Relaxed structures from a DFT study of a free-standing (101) film of 5 cation layers cut from tetragonal (P42/nmc) Hf0.5Zr0.5O2; indexed on a 3.6 × 3.6 × 5.2 Å cell, Hf and Zr in alternate planes, at -3% biaxial strain, bare

They can include metastable forms, forms that only their symmetry keeps from distorting, and reference structures, such as a clean host or a free molecule. Many lattices were held, and may come from another functional. Learned potentials proposed many of the starting structures, and made any amorphous part.

A bulk crystal (Hf0.5Zr0.5O2), relaxed in r2SCAN+rVV10 with the lattice of the film's plane held:
{"group": "Pm", "cell": {"a": 3.748, "b": 3.472, "c": 5.361, "beta": 97.83}, "sites": [["Hf", "1b", 0.0574, 0.5, 0.4873], ["O", "1a", 0.0087, 0, 0.6799], ["O", "1a", 0.9923, 0, 0.1895], ["O", "1b", 0.4824, 0.5, 0.8167], ["O", "1b", 0.5135, 0.5, 0.3148], ["Zr", "1a", 0.4456, 0, 0.0118]]}

A film (10 Hf, 40 O and 10 Zr atoms), relaxed in r2SCAN+rVV10:
60
Lattice="6.9446 0 0 3.4723 6.1082 0 0 0 28" pbc="T T F"
O 6.952 3.017 7.019
O 3.48 3.053 6.975
O 1.716 0.234 7.125
O 5.249 0.234 7.126
Hf 3.482 1.131 7.905
Hf 6.955 1.137 7.89
Zr 5.214 4.162 7.876
Zr 8.698 4.163 7.878
O 6.954 5.109 8.482
O 3.483 5.048 8.621
O 1.787 2.274 8.769
O 5.175 2.275 8.769
O 3.483 0.941 10.032
O 6.954 0.997 9.99
O 5.272 4.358 10.209
O 8.639 4.359 10.208
Zr 1.743 2.172 10.853
Zr 5.224 2.172 10.855
Hf 3.483 5.203 10.912
Hf 6.955 5.218 10.96
O 3.482 3.085 11.431
O 6.956 3.016 11.629
O 1.7 0.292 11.797
O 5.264 0.291 11.798
O 6.954 5.088 13.04
O 3.484 5.017 13.07
O 1.81 2.38 13.313
O 5.156 2.382 13.31
Zr 1.748 0.181 13.898
Zr 5.215 0.18 13.897
Hf 6.955 3.199 13.993
Hf 3.483 3.229 14.08
O 6.953 1.078 14.475
O 3.484 1.003 14.705
O 5.269 4.426 14.881
O 8.64 4.428 14.879
O 6.958 3.02 16.141
O 3.481 3.111 16.14
O 1.662 0.396 16.384
O 5.304 0.393 16.389
Zr 5.225 4.296 16.991
Zr 8.683 4.296 16.993
Hf 3.482 1.193 17.059
Hf 6.955 1.252 17.146
O 6.953 5.211 17.46
O 3.485 5.137 17.822
O 1.802 2.42 17.967
O 5.164 2.423 17.964
O 3.486 1.013 19.191
O 6.953 1.146 19.213
O 5.323 4.506 19.386
O 8.588 4.51 19.38
Hf 3.484 5.306 19.977
Zr 1.73 2.269 20.067
Zr 5.236 2.272 20.065
Hf 6.959 5.408 20.316
O 3.482 3.247 20.751
O 6.958 3.197 20.908
O 1.741 0.372 21.021
O 5.227 0.37 21.025

A film (10 Hf, 40 O and 10 Zr atoms), relaxed in r2SCAN+rVV10:
60
Lattice="6.9446 0 0 3.4723 6.1082 0 0 0 28" pbc="T T F"
O 3.466 3.022 7.025
O 6.937 3.062 6.976
O 1.763 0.24 7.127
O 5.169 0.239 7.128
Hf 3.466 1.143 7.891
Hf 6.939 1.137 7.909
Zr 5.21 4.168 7.879
Zr 8.668 4.169 7.88
O 3.466 5.119 8.478
O 6.938 5.053 8.628
O 1.682 2.28 8.771
O 5.25 2.28 8.772
O 6.939 0.946 10.038
O 3.466 1.006 9.99
O 5.147 4.363 10.21
O 8.731 4.363 10.209
Zr 1.734 2.177 10.857
Zr 5.198 2.177 10.857
Hf 6.939 5.209 10.914
Hf 3.467 5.223 10.964
O 6.939 3.094 11.432
O 3.466 3.02 11.635
O 1.781 0.296 11.799
O 5.152 0.296 11.799
O 3.468 5.096 13.041
O 6.939 5.023 13.077
O 1.665 2.385 13.313
O 5.269 2.385 13.312
Zr 1.729 0.186 13.901
Zr 5.206 0.185 13.9
Hf 3.467 3.205 13.994
Hf 6.939 3.234 14.082
O 3.468 1.086 14.474
O 6.939 1.007 14.71
O 5.149 4.43 14.882
O 8.73 4.431 14.882
O 3.467 3.025 16.145
O 6.94 3.118 16.141
O 1.818 0.398 16.384
O 5.117 0.398 16.386
Zr 5.196 4.3 16.993
Zr 8.684 4.3 16.995
Hf 6.94 1.198 17.058
Hf 3.467 1.256 17.148
O 3.468 5.217 17.46
O 6.939 5.142 17.824
O 1.674 2.424 17.967
O 5.261 2.425 17.967
O 6.939 1.018 19.193
O 3.468 1.151 19.215
O 5.099 4.511 19.385
O 8.781 4.512 19.382
Hf 6.94 5.31 19.978
Zr 1.748 2.274 20.067
Zr 5.187 2.276 20.067
Hf 3.467 5.413 20.318
O 6.941 3.252 20.752
O 3.467 3.201 20.909
O 1.739 0.374 21.024
O 5.197 0.373 21.024
